Relaxed structures from a DFT study of these cases:
- tricarbonyl(cycloheptatriene)molybdenum adsorbed on bare Pt(111)
- the reaction Mo(cht)(CO)3 → Mo(cht)(CO)2* + CO* (Mo(cht)(CO)3 = tricarbonyl(cycloheptatriene)molybdenum) on bare Pt(111)
- the reaction Mo(cht)(CO)3 → C10H7MoO3* + H* (by C-H scission; Mo(cht)(CO)3 = tricarbonyl(cycloheptatriene)molybdenum) on bare Pt(111)

They can include metastable forms and reference structures, such as a clean host or a free molecule. Learned potentials proposed many of the starting structures, and made any amorphous part.

A slab (C10H8MoO3Pt64), relaxed in r2SCAN+rVV10 with the first 32 atoms held:
86
Lattice="11.1024 0 0 -5.5512 9.615 0 0 0 27.5" pbc="T T F"
Pt 0 1.602 6
Pt 2.776 1.602 6
Pt 5.551 1.602 6
Pt 8.327 1.602 6
Pt -1.388 4.006 6
Pt 1.388 4.006 6
Pt 4.163 4.006 6
Pt 6.939 4.006 6
Pt -2.776 6.41 6
Pt 0 6.41 6
Pt 2.776 6.41 6
Pt 5.551 6.41 6
Pt -4.163 8.814 6
Pt -1.388 8.814 6
Pt 1.388 8.814 6
Pt 4.163 8.814 6
Pt 1.388 0.801 8.266
Pt 4.163 0.801 8.266
Pt 6.939 0.801 8.266
Pt 9.715 0.801 8.266
Pt 0 3.205 8.266
Pt 2.776 3.205 8.266
Pt 5.551 3.205 8.266
Pt 8.327 3.205 8.266
Pt -1.388 5.609 8.266
Pt 1.388 5.609 8.266
Pt 4.163 5.609 8.266
Pt 6.939 5.609 8.266
Pt -2.776 8.012 8.266
Pt 0 8.012 8.266
Pt 2.776 8.012 8.266
Pt 5.551 8.012 8.266
Pt 8.359 0.009 10.496
Pt 1.401 2.425 10.52
Pt 4.176 2.404 10.494
Pt 6.964 2.406 10.487
Pt 5.566 4.806 10.489
Pt -4.14 7.176 10.541
Pt -1.397 7.187 10.528
Pt 1.417 7.201 10.521
Pt -5.544 9.603 10.483
Pt -2.779 9.604 10.477
Pt 0.019 9.602 10.48
Pt -1.373 2.453 10.556
Pt -2.732 4.829 10.59
Pt 0.011 4.795 10.595
Pt 2.772 4.822 10.572
Pt 4.146 7.181 10.551
Pt 6.941 3.96 12.743
Pt -1.347 8.841 12.735
Pt 0.01 1.54 12.767
Pt 2.838 1.519 12.755
Pt 5.596 1.591 12.776
Pt 8.366 1.592 12.788
Pt 4.227 3.987 12.775
Pt 5.568 6.393 12.789
Pt 0.039 6.495 12.758
Pt -4.149 8.789 12.774
Pt 4.199 8.801 12.792
Pt 1.429 8.859 12.771
Pt 1.494 3.877 12.899
Pt -2.707 6.382 13.029
Pt -1.316 3.983 13.078
Pt 2.79 6.428 13.057
C 1.575 3.466 14.934
C -2.787 5.437 15.038
Mo 0.786 5.353 15.009
C 2.414 6.744 15.041
C -2.356 6.786 15.128
H 8.663 3.33 15.204
C -1.883 4.272 15.166
H 7.255 5.236 15.174
H -0.663 8.166 15.245
H -3.114 7.54 15.345
O 1.934 2.476 15.456
C -1.012 7.195 15.59
O 3.008 7.489 15.732
C -0.811 4.336 16.191
H -0.536 3.346 16.548
C 1.833 5.095 16.682
C -0.432 6.657 16.712
H 0.308 7.244 17.246
C -0.98 5.379 17.296
O 2.482 4.922 17.61
H -2.024 5.5 17.62
H -0.395 5.083 18.165

A slab (C10H8MoO3Pt64), relaxed in r2SCAN+rVV10 with the first 32 atoms held:
86
Lattice="11.1024 0 0 -5.5512 9.615 0 0 0 27.5" pbc="T T F"
Pt 0 1.602 6
Pt 2.776 1.602 6
Pt 5.551 1.602 6
Pt 8.327 1.602 6
Pt -1.388 4.006 6
Pt 1.388 4.006 6
Pt 4.163 4.006 6
Pt 6.939 4.006 6
Pt -2.776 6.41 6
Pt 0 6.41 6
Pt 2.776 6.41 6
Pt 5.551 6.41 6
Pt -4.163 8.814 6
Pt -1.388 8.814 6
Pt 1.388 8.814 6
Pt 4.163 8.814 6
Pt 1.388 0.801 8.266
Pt 4.163 0.801 8.266
Pt 6.939 0.801 8.266
Pt 9.715 0.801 8.266
Pt 0 3.205 8.266
Pt 2.776 3.205 8.266
Pt 5.551 3.205 8.266
Pt 8.327 3.205 8.266
Pt -1.388 5.609 8.266
Pt 1.388 5.609 8.266
Pt 4.163 5.609 8.266
Pt 6.939 5.609 8.266
Pt -2.776 8.012 8.266
Pt 0 8.012 8.266
Pt 2.776 8.012 8.266
Pt 5.551 8.012 8.266
Pt 0.015 0.001 10.492
Pt 2.8 0.024 10.531
Pt 5.551 0.005 10.519
Pt 8.336 0.008 10.496
Pt -1.363 2.413 10.495
Pt 6.945 2.408 10.491
Pt -2.764 4.831 10.488
Pt 0.024 4.816 10.505
Pt -4.16 7.217 10.488
Pt 1.425 7.199 10.545
Pt -1.372 7.261 10.534
Pt 1.44 2.394 10.551
Pt 4.164 2.432 10.581
Pt 2.793 4.814 10.57
Pt 5.533 4.793 10.551
Pt 4.149 7.2 10.554
Pt 0.003 1.615 12.789
Pt 5.643 1.635 12.786
Pt 8.359 1.626 12.785
Pt -1.376 4.026 12.777
Pt 1.345 3.998 12.796
Pt 7.005 4.019 12.776
Pt -2.758 6.419 12.793
Pt -0.014 6.445 12.783
Pt 5.621 6.444 12.773
Pt -4.183 8.808 12.781
Pt 1.425 8.843 12.777
Pt 4.196 8.867 12.781
Pt -1.363 8.804 12.947
Pt 2.763 1.587 12.98
Pt 4.21 4.031 13.003
Pt 2.805 6.475 13.005
C 3.758 0.523 14.353
C 4.455 4.101 14.991
C 3.009 6.642 15.032
Mo 2.399 4.647 15.055
H -0.619 4.855 15.252
O 3.9 0.594 15.521
H 0.103 2.658 15.517
O 5.422 3.938 15.637
O 3.341 7.591 15.642
C 0.213 4.73 15.946
H 0.449 6.822 16.015
C 0.69 3.4 16.052
H 2.126 1.881 16.433
C 0.851 5.883 16.386
C 1.91 2.931 16.589
C 2.941 3.701 17.184
H 3.877 3.172 17.313
C 2.947 5.071 17.387
H 3.909 5.516 17.614
C 1.727 5.926 17.613
H 2.048 6.952 17.78
H 1.168 5.601 18.497

A slab (C10H8MoO3Pt64), relaxed in r2SCAN+rVV10 with the first 32 atoms held:
86
Lattice="11.1024 0 0 -5.5512 9.615 0 0 0 27.5" pbc="T T F"
Pt 0 1.602 6
Pt 2.776 1.602 6
Pt 5.551 1.602 6
Pt 8.327 1.602 6
Pt -1.388 4.006 6
Pt 1.388 4.006 6
Pt 4.163 4.006 6
Pt 6.939 4.006 6
Pt -2.776 6.41 6
Pt 0 6.41 6
Pt 2.776 6.41 6
Pt 5.551 6.41 6
Pt -4.163 8.814 6
Pt -1.388 8.814 6
Pt 1.388 8.814 6
Pt 4.163 8.814 6
Pt 1.388 0.801 8.266
Pt 4.163 0.801 8.266
Pt 6.939 0.801 8.266
Pt 9.715 0.801 8.266
Pt 0 3.205 8.266
Pt 2.776 3.205 8.266
Pt 5.551 3.205 8.266
Pt 8.327 3.205 8.266
Pt -1.388 5.609 8.266
Pt 1.388 5.609 8.266
Pt 4.163 5.609 8.266
Pt 6.939 5.609 8.266
Pt -2.776 8.012 8.266
Pt 0 8.012 8.266
Pt 2.776 8.012 8.266
Pt 5.551 8.012 8.266
Pt 0.025 0.004 10.507
Pt 8.342 0.01 10.492
Pt 1.432 2.374 10.517
Pt 9.712 2.402 10.497
Pt -0.01 4.805 10.481
Pt 2.789 4.8 10.485
Pt 5.568 4.811 10.493
Pt 8.324 4.801 10.497
Pt -4.147 7.23 10.506
Pt 1.391 7.223 10.485
Pt 4.184 7.221 10.497
Pt -1.388 7.264 10.517
Pt 2.81 0.019 10.599
Pt 5.544 0.025 10.583
Pt 4.18 2.38 10.587
Pt 6.895 2.377 10.582
Pt 1.358 4.045 12.725
Pt 4.219 4.067 12.749
Pt 0.026 6.352 12.73
Pt 1.473 8.824 12.75
Pt -0.033 1.61 12.783
Pt 8.353 1.607 12.806
Pt -1.408 3.99 12.803
Pt 6.957 4.017 12.81
Pt -2.783 6.374 12.774
Pt 2.811 6.426 12.754
Pt 5.577 6.425 12.796
Pt -4.164 8.808 12.814
Pt 4.194 8.821 12.796
Pt -1.349 8.729 12.947
Pt 2.71 1.669 12.958
Pt 5.588 1.61 13.156
C 2.793 2.391 14.757
C -0.739 8.322 14.765
C 5.704 1.581 15.163
O -0.147 7.385 15.191
O 2.396 3.372 15.283
Mo 3.8 0.514 15.382
H -4.564 9.016 15.699
O 6.58 1.985 15.833
H -2.896 7.308 15.801
C -3.7 9.182 16.34
C -2.726 8.194 16.406
H 1.184 1.554 16.63
C 2.01 0.881 16.83
H 0.319 9.044 17.306
C -0.74 9.267 17.332
C 3.159 1.508 17.399
H -1.162 7.18 17.435
H 3.055 2.575 17.55
C -1.703 8.119 17.515
C 4.447 0.973 17.586
H 5.231 1.698 17.771
H -2.188 8.155 18.496

A slab (C10H8MoO3Pt64), relaxed in r2SCAN+rVV10 with the first 32 atoms held:
86
Lattice="11.1024 0 0 -5.5512 9.615 0 0 0 27.5" pbc="T T F"
Pt 0 1.602 6
Pt 2.776 1.602 6
Pt 5.551 1.602 6
Pt 8.327 1.602 6
Pt -1.388 4.006 6
Pt 1.388 4.006 6
Pt 4.163 4.006 6
Pt 6.939 4.006 6
Pt -2.776 6.41 6
Pt 0 6.41 6
Pt 2.776 6.41 6
Pt 5.551 6.41 6
Pt -4.163 8.814 6
Pt -1.388 8.814 6
Pt 1.388 8.814 6
Pt 4.163 8.814 6
Pt 1.388 0.801 8.266
Pt 4.163 0.801 8.266
Pt 6.939 0.801 8.266
Pt 9.715 0.801 8.266
Pt 0 3.205 8.266
Pt 2.776 3.205 8.266
Pt 5.551 3.205 8.266
Pt 8.327 3.205 8.266
Pt -1.388 5.609 8.266
Pt 1.388 5.609 8.266
Pt 4.163 5.609 8.266
Pt 6.939 5.609 8.266
Pt -2.776 8.012 8.266
Pt 0 8.012 8.266
Pt 2.776 8.012 8.266
Pt 5.551 8.012 8.266
Pt 0.028 0.006 10.502
Pt -1.375 2.417 10.49
Pt 1.39 2.421 10.501
Pt 4.168 2.413 10.493
Pt 6.957 2.402 10.493
Pt -2.77 4.84 10.544
Pt 0 4.847 10.537
Pt 2.772 4.819 10.498
Pt 5.552 4.816 10.497
Pt -4.139 7.209 10.548
Pt 1.359 7.212 10.533
Pt 4.164 7.233 10.495
Pt -2.749 9.607 10.537
Pt -0.02 9.598 10.537
Pt 2.757 9.606 10.534
Pt -1.406 7.21 10.573
Pt 0.035 1.64 12.804
Pt 2.779 1.648 12.771
Pt 5.564 1.642 12.762
Pt 8.394 1.666 12.808
Pt -1.355 3.988 12.791
Pt 1.392 4.05 12.801
Pt 4.151 4.024 12.788
Pt 6.91 3.967 12.761
Pt 2.801 6.419 12.768
Pt 5.512 6.421 12.774
Pt -4.175 8.845 12.817
Pt 4.247 8.847 12.809
Pt 1.58 8.919 12.793
Pt -0.013 6.441 12.923
Pt -1.396 8.874 12.903
Pt -2.842 6.338 12.997
C -0.212 7.951 14.349
O 0.832 8.46 14.803
C -3.224 5.977 14.917
H 2.591 1.252 15.204
O 7.298 5.098 15.45
Mo -2.112 7.709 15.379
H -4.87 9.53 15.417
C 2.696 0.401 15.879
H 4.781 0.768 15.891
C -4.005 9.204 15.99
C -0.911 6.331 16.13
C 4.004 0.177 16.372
H 6.111 7.377 16.432
O -0.227 5.583 16.668
C -4.115 7.971 16.675
C -1.143 8.782 17.242
H -0.076 8.682 17.4
C -3.134 7.393 17.479
H -3.312 6.365 17.776
C -2.09 8.17 18.246
H -1.54 7.482 18.887
H -2.54 8.936 18.887

A slab (C10H8MoO3Pt64), relaxed in r2SCAN+rVV10 with the first 32 atoms held:
86
Lattice="11.1024 0 0 -5.5512 9.615 0 0 0 27.5" pbc="T T F"
Pt 0 1.602 6
Pt 2.776 1.602 6
Pt 5.551 1.602 6
Pt 8.327 1.602 6
Pt -1.388 4.006 6
Pt 1.388 4.006 6
Pt 4.163 4.006 6
Pt 6.939 4.006 6
Pt -2.776 6.41 6
Pt 0 6.41 6
Pt 2.776 6.41 6
Pt 5.551 6.41 6
Pt -4.163 8.814 6
Pt -1.388 8.814 6
Pt 1.388 8.814 6
Pt 4.163 8.814 6
Pt 1.388 0.801 8.266
Pt 4.163 0.801 8.266
Pt 6.939 0.801 8.266
Pt 9.715 0.801 8.266
Pt 0 3.205 8.266
Pt 2.776 3.205 8.266
Pt 5.551 3.205 8.266
Pt 8.327 3.205 8.266
Pt -1.388 5.609 8.266
Pt 1.388 5.609 8.266
Pt 4.163 5.609 8.266
Pt 6.939 5.609 8.266
Pt -2.776 8.012 8.266
Pt 0 8.012 8.266
Pt 2.776 8.012 8.266
Pt 5.551 8.012 8.266
Pt -1.384 2.425 10.533
Pt 1.379 2.389 10.493
Pt 4.17 2.399 10.497
Pt 6.958 2.393 10.494
Pt -2.761 4.833 10.533
Pt -0.004 4.834 10.538
Pt 2.781 4.799 10.494
Pt 5.563 4.805 10.498
Pt -4.129 7.192 10.537
Pt 1.368 7.191 10.536
Pt 4.178 7.201 10.501
Pt -2.75 9.593 10.546
Pt -0.014 9.594 10.547
Pt 2.768 9.588 10.501
Pt 5.558 9.597 10.49
Pt -1.381 7.228 10.573
Pt 0.023 1.514 12.809
Pt 8.316 1.514 12.808
Pt 2.757 1.647 12.762
Pt 5.582 1.63 12.773
Pt -1.393 3.787 12.793
Pt 1.415 3.976 12.763
Pt 4.184 4.008 12.788
Pt 6.935 3.979 12.768
Pt 2.813 6.384 12.771
Pt 5.587 6.384 12.801
Pt -4.195 8.794 12.793
Pt 1.423 8.809 12.812
Pt 4.18 8.765 12.804
Pt -2.743 6.405 12.923
Pt 0.055 6.389 12.902
Pt -1.417 8.907 12.999
C -1.338 5.826 14.351
O -1.417 4.667 14.803
C -1.525 9.424 14.92
H 2.57 6.76 15.195
Mo -0.594 7.588 15.382
H 2.355 9.08 15.422
O 3.561 0.753 15.452
H 1.068 5.094 15.876
C 1.779 7.086 15.873
C 1.645 8.487 15.994
C -2.395 7.246 16.129
C 0.938 6.058 16.361
H 6.104 0.632 16.456
O -3.388 7.031 16.661
C 0.631 9.189 16.687
C -0.141 6.203 17.232
H -0.756 5.324 17.385
C -0.358 8.618 17.487
H -1.159 9.282 17.791
C -0.202 7.321 18.244
H -1.073 7.181 18.884
H 0.685 7.326 18.886

A slab (C10H8MoO3Pt64), relaxed in r2SCAN+rVV10 with the first 32 atoms held:
86
Lattice="11.1024 0 0 -5.5512 9.615 0 0 0 27.5" pbc="T T F"
Pt 0 1.602 6
Pt 2.776 1.602 6
Pt 5.551 1.602 6
Pt 8.327 1.602 6
Pt -1.388 4.006 6
Pt 1.388 4.006 6
Pt 4.163 4.006 6
Pt 6.939 4.006 6
Pt -2.776 6.41 6
Pt 0 6.41 6
Pt 2.776 6.41 6
Pt 5.551 6.41 6
Pt -4.163 8.814 6
Pt -1.388 8.814 6
Pt 1.388 8.814 6
Pt 4.163 8.814 6
Pt 1.388 0.801 8.266
Pt 4.163 0.801 8.266
Pt 6.939 0.801 8.266
Pt 9.715 0.801 8.266
Pt 0 3.205 8.266
Pt 2.776 3.205 8.266
Pt 5.551 3.205 8.266
Pt 8.327 3.205 8.266
Pt -1.388 5.609 8.266
Pt 1.388 5.609 8.266
Pt 4.163 5.609 8.266
Pt 6.939 5.609 8.266
Pt -2.776 8.012 8.266
Pt 0 8.012 8.266
Pt 2.776 8.012 8.266
Pt 5.551 8.012 8.266
Pt -0.001 0.005 10.481
Pt 2.772 0.003 10.475
Pt -1.387 2.417 10.493
Pt 4.161 2.416 10.489
Pt 6.941 2.405 10.497
Pt 1.385 2.466 10.531
Pt -2.76 4.804 10.498
Pt 5.544 4.807 10.493
Pt -4.163 7.214 10.476
Pt -1.337 7.18 10.527
Pt 4.116 7.186 10.538
Pt 0.01 9.608 10.495
Pt 2.77 9.611 10.498
Pt 0.04 4.815 10.642
Pt 2.745 4.821 10.621
Pt 1.392 7.183 10.605
Pt -0.02 1.584 12.745
Pt 2.789 1.573 12.73
Pt -2.827 6.409 12.745
Pt -1.411 8.867 12.738
Pt 5.561 1.616 12.781
Pt 8.32 1.615 12.79
Pt -1.408 3.987 12.799
Pt 4.194 3.996 12.775
Pt 6.943 3.996 12.787
Pt 5.601 6.413 12.751
Pt -4.17 8.818 12.779
Pt 1.39 8.859 12.794
Pt 4.183 8.866 12.761
Pt -0.096 6.462 12.991
Pt 2.861 6.465 13.018
Pt 1.39 3.894 13.187
H 2.062 2.029 14.866
C 3.365 6.564 14.933
C -0.562 6.757 14.884
C 1.643 3.011 15.152
Mo 1.356 5.859 15.31
H -0.359 2.276 15.354
H 3.66 3.681 15.387
O 4.35 6.834 15.512
O -1.512 7.136 15.464
C 2.656 3.82 15.791
H -1.285 4.369 15.787
C 0.349 2.891 15.917
C 1.396 7.665 16.082
C -0.279 4.236 16.173
O 1.424 8.695 16.591
H 0.551 2.38 16.868
C 2.601 4.666 16.908
H 3.564 5.041 17.238
C 0.132 5.134 17.153
C 1.49 5.288 17.538
H -0.576 5.853 17.55
H 1.718 5.989 18.332

A slab (C10H8MoO3Pt64), relaxed in r2SCAN+rVV10 with the first 32 atoms held:
86
Lattice="11.1024 0 0 -5.5512 9.615 0 0 0 27.5" pbc="T T F"
Pt 0 1.602 6
Pt 2.776 1.602 6
Pt 5.551 1.602 6
Pt 8.327 1.602 6
Pt -1.388 4.006 6
Pt 1.388 4.006 6
Pt 4.163 4.006 6
Pt 6.939 4.006 6
Pt -2.776 6.41 6
Pt 0 6.41 6
Pt 2.776 6.41 6
Pt 5.551 6.41 6
Pt -4.163 8.814 6
Pt -1.388 8.814 6
Pt 1.388 8.814 6
Pt 4.163 8.814 6
Pt 1.388 0.801 8.266
Pt 4.163 0.801 8.266
Pt 6.939 0.801 8.266
Pt 9.715 0.801 8.266
Pt 0 3.205 8.266
Pt 2.776 3.205 8.266
Pt 5.551 3.205 8.266
Pt 8.327 3.205 8.266
Pt -1.388 5.609 8.266
Pt 1.388 5.609 8.266
Pt 4.163 5.609 8.266
Pt 6.939 5.609 8.266
Pt -2.776 8.012 8.266
Pt 0 8.012 8.266
Pt 2.776 8.012 8.266
Pt 5.551 8.012 8.266
Pt 8.322 0.001 10.497
Pt -1.384 2.437 10.53
Pt 1.405 2.381 10.51
Pt 6.931 2.404 10.498
Pt -2.769 4.803 10.521
Pt -0.005 4.816 10.529
Pt 2.78 4.813 10.527
Pt 5.541 4.799 10.518
Pt -4.154 7.248 10.51
Pt -1.348 7.201 10.528
Pt 4.136 7.207 10.517
Pt -5.541 9.604 10.507
Pt -2.756 9.612 10.525
Pt 0.014 9.611 10.502
Pt 4.141 2.404 10.578
Pt 1.376 7.169 10.617
Pt 1.367 3.952 12.723
Pt -2.791 6.408 12.738
Pt 5.603 6.414 12.748
Pt -0.054 1.601 12.763
Pt 5.587 1.596 12.797
Pt 8.317 1.616 12.792
Pt 6.94 3.993 12.792
Pt -1.309 8.778 12.782
Pt 1.404 8.819 12.814
Pt 4.167 8.859 12.771
Pt 2.819 1.568 12.944
Pt -1.356 4.021 12.942
Pt 4.156 3.994 12.896
Pt 2.846 6.477 12.919
Pt -4.147 8.797 12.934
Pt 0.006 6.387 13.074
C 1.97 0.45 14.363
Mo 2.311 4.745 14.943
C -0.98 4.493 15.024
C -0.743 5.964 15.015
C 3.449 6.418 15.028
H -1.715 6.471 14.994
H -0.297 2.502 15.337
H -2.013 4.206 15.271
O 1.892 0.499 15.535
O 4.071 7.266 15.541
C -0.037 3.531 15.586
C 3.823 3.725 15.649
H 0.248 7.673 15.789
C 0.083 6.638 16.099
O 4.671 3.125 16.155
C 0.989 3.614 16.53
C 1.401 6.07 16.564
H 1.364 2.657 16.877
H -0.568 6.691 16.989
H 2.037 6.83 17.005
C 1.617 4.775 17.076
H 2.367 4.613 17.84

A slab (C10H8MoO3Pt64), relaxed in r2SCAN+rVV10 with the first 32 atoms held:
86
Lattice="11.1024 0 0 -5.5512 9.615 0 0 0 27.5" pbc="T T F"
Pt 0 1.602 6
Pt 2.776 1.602 6
Pt 5.551 1.602 6
Pt 8.327 1.602 6
Pt -1.388 4.006 6
Pt 1.388 4.006 6
Pt 4.163 4.006 6
Pt 6.939 4.006 6
Pt -2.776 6.41 6
Pt 0 6.41 6
Pt 2.776 6.41 6
Pt 5.551 6.41 6
Pt -4.163 8.814 6
Pt -1.388 8.814 6
Pt 1.388 8.814 6
Pt 4.163 8.814 6
Pt 1.388 0.801 8.266
Pt 4.163 0.801 8.266
Pt 6.939 0.801 8.266
Pt 9.715 0.801 8.266
Pt 0 3.205 8.266
Pt 2.776 3.205 8.266
Pt 5.551 3.205 8.266
Pt 8.327 3.205 8.266
Pt -1.388 5.609 8.266
Pt 1.388 5.609 8.266
Pt 4.163 5.609 8.266
Pt 6.939 5.609 8.266
Pt -2.776 8.012 8.266
Pt 0 8.012 8.266
Pt 2.776 8.012 8.266
Pt 5.551 8.012 8.266
Pt 1.42 2.419 10.538
Pt 4.198 2.373 10.499
Pt 6.977 2.373 10.533
Pt 9.728 2.371 10.542
Pt -2.75 4.802 10.533
Pt 0.013 4.769 10.533
Pt 5.577 4.781 10.493
Pt -4.125 7.178 10.536
Pt 1.423 7.231 10.545
Pt 4.143 7.188 10.538
Pt -5.527 9.579 10.49
Pt -2.756 9.591 10.491
Pt 0.033 9.581 10.518
Pt 8.357 0.035 10.597
Pt 2.762 4.819 10.557
Pt -1.398 7.166 10.557
Pt 4.196 3.958 12.741
Pt 0.031 6.405 12.721
Pt 5.577 6.398 12.743
Pt 0.103 1.489 12.778
Pt 2.854 1.496 12.784
Pt 5.559 1.566 12.821
Pt -1.3 3.955 12.809
Pt 6.902 3.963 12.764
Pt -4.104 8.758 12.81
Pt -1.347 8.782 12.788
Pt 4.257 8.795 12.817
Pt 1.473 8.812 12.88
Pt 1.472 3.848 12.971
Pt 2.86 6.408 13.026
Pt 8.48 1.654 13.147
Pt -2.688 6.363 13.076
H 6.937 0.782 13.785
C 8.89 3.245 14.47
C 7.6 3.954 14.72
C 7.586 5.408 14.938
Mo 0.81 5.747 14.925
C 1.689 3.813 14.969
C 2.864 6.23 15.044
H 6.599 5.826 15.132
H 6.878 3.408 15.334
C -2.406 6.228 15.294
H -0.478 2.389 15.426
C -1.271 3.11 15.641
H -2.671 7.242 15.583
O 2.149 3.041 15.723
C 0.679 7.625 15.73
O 3.752 6.347 15.806
C -1.222 5.738 16.035
C -0.662 4.436 16.098
O 0.635 8.595 16.336
H 9.268 2.713 16.501
H -1.055 6.355 16.913
H -0.055 4.283 16.995

A slab (C10H8MoO3Pt64), relaxed in r2SCAN+rVV10 with the first 32 atoms held:
86
Lattice="11.1024 0 0 -5.5512 9.615 0 0 0 27.5" pbc="T T F"
Pt 0 1.602 6
Pt 2.776 1.602 6
Pt 5.551 1.602 6
Pt 8.327 1.602 6
Pt -1.388 4.006 6
Pt 1.388 4.006 6
Pt 4.163 4.006 6
Pt 6.939 4.006 6
Pt -2.776 6.41 6
Pt 0 6.41 6
Pt 2.776 6.41 6
Pt 5.551 6.41 6
Pt -4.163 8.814 6
Pt -1.388 8.814 6
Pt 1.388 8.814 6
Pt 4.163 8.814 6
Pt 1.388 0.801 8.266
Pt 4.163 0.801 8.266
Pt 6.939 0.801 8.266
Pt 9.715 0.801 8.266
Pt 0 3.205 8.266
Pt 2.776 3.205 8.266
Pt 5.551 3.205 8.266
Pt 8.327 3.205 8.266
Pt -1.388 5.609 8.266
Pt 1.388 5.609 8.266
Pt 4.163 5.609 8.266
Pt 6.939 5.609 8.266
Pt -2.776 8.012 8.266
Pt 0 8.012 8.266
Pt 2.776 8.012 8.266
Pt 5.551 8.012 8.266
Pt 0.008 0.009 10.483
Pt 2.799 0.021 10.484
Pt -1.377 2.397 10.53
Pt 4.194 2.397 10.493
Pt 6.968 2.428 10.534
Pt 5.603 4.793 10.52
Pt -4.12 7.215 10.512
Pt -1.4 7.197 10.53
Pt 1.418 7.209 10.527
Pt 4.175 7.182 10.512
Pt 0.052 9.596 10.534
Pt 1.413 2.441 10.566
Pt -0.001 4.749 10.553
Pt -2.734 4.817 10.573
Pt 2.771 4.806 10.563
Pt 2.764 9.583 10.551
Pt 0.008 6.364 12.641
Pt 5.638 6.438 12.733
Pt 8.356 1.527 12.767
Pt 0.055 1.578 12.811
Pt 2.843 1.608 12.804
Pt 5.603 1.6 12.796
Pt 4.247 3.979 12.756
Pt 4.252 8.833 12.784
Pt -4.114 8.865 12.772
Pt -1.356 8.87 12.759
Pt 7.018 4.009 12.914
Pt 2.95 6.425 12.903
Pt -1.356 3.901 13.001
Pt -2.692 6.472 12.995
Pt 1.447 3.966 13.073
Pt 1.397 8.791 13.098
Mo 0.97 6.245 14.828
C 7.71 4.377 14.898
C 3.039 6.475 14.948
H 8.806 2.585 15.038
C -2.084 3.657 14.957
C 7.689 5.844 14.968
C 1.664 4.252 15.088
H 6.692 6.264 15.105
C 1.229 8.398 15.103
C -2.35 6.772 15.224
H -2.71 7.792 15.341
H 6.893 3.905 15.454
O 3.968 6.548 15.664
O 2.103 3.5 15.874
C -1.075 6.57 15.908
O 1.333 9.187 15.966
H -0.369 3.193 16.129
C -1.132 3.973 16.101
C -0.474 5.319 16.218
H -0.826 7.419 16.538
H -1.729 3.831 17.018
H 0.192 5.362 17.09
